Relaxed crystal structures

CaMg11Pd (C2/m), relaxed in r2SCAN:
{"group": "C2/m", "cell": {"a": 5.725, "b": 14.419, "c": 7.665, "beta": 110.66}, "sites": [["Ca", "2a", 0, 0, 0], ["Mg", "2c", 0, 0, 0.5], ["Mg", "4e", 0.25, 0.25, 0], ["Mg", "8j", 0.0962, 0.396, 0.2229], ["Mg", "8j", 0.1889, 0.1696, 0.3611], ["Pd", "2d", 0, 0.5, 0.5]]}

CaPdCd (Pnma), relaxed in r2SCAN:
{"group": "Pnma", "cell": {"a": 7.307, "b": 4.294, "c": 8.534}, "sites": [["Ca", "4c", 0.0336, 0.25, 0.1792], ["Pd", "4c", 0.2624, 0.25, 0.8716], ["Cd", "4c", 0.1426, 0.25, 0.5631]]}

CaPdCd2 (Pnma), relaxed in r2SCAN:
{"group": "Pnma", "cell": {"a": 7.958, "b": 8.117, "c": 5.533}, "sites": [["Ca", "4c", 0.0344, 0.25, 0.1008], ["Pd", "4c", 0.3788, 0.25, 0.882], ["Cd", "8d", 0.1724, 0.0555, 0.5944]]}

CaCd2 (Imma), relaxed in r2SCAN:
{"group": "Imma", "cell": {"a": 4.931, "b": 7.565, "c": 8.396}, "sites": [["Ca", "4e", 0, 0.25, 0.5405], ["Cd", "8h", 0, 0.0471, 0.1648]]}

Ca2Pd2Ga (Fdd2), relaxed in r2SCAN:
{"group": "Fdd2", "cell": {"a": 9.961, "b": 15.387, "c": 5.649}, "sites": [["Ca", "16b", 0.0824, 0.2015, 0], ["Pd", "16b", 0.0838, 0.1279, 0.4987], ["Ga", "8a", 0, 0, 0.2614]]}

Ca4Pd4Si3 (C2/c), relaxed in r2SCAN:
{"group": "C2/c", "cell": {"a": 20.845, "b": 5.68, "c": 7.825, "beta": 109.33}, "sites": [["Ca", "8f", 0.0676, 0.1336, 0.1736], ["Ca", "8f", 0.1695, 0.3754, 0.9068], ["Pd", "8f", 0.0616, 0.364, 0.5245], ["Pd", "8f", 0.2217, 0.1366, 0.3206], ["Si", "4e", 0, 0.6163, 0.25], ["Si", "8f", 0.1721, 0.1324, 0.5669]]}

CaPdSi (P21/c), relaxed in revTPSS:
{"group": "P2_1/c", "cell": {"a": 5.824, "b": 5.656, "c": 7.721, "beta": 115.51}, "sites": [["Ca", "4e", 0.2047, 0.1257, 0.3836], ["Pd", "4e", 0.3916, 0.6095, 0.3087], ["Si", "4e", 0.2107, 0.6194, 0.5406]]}
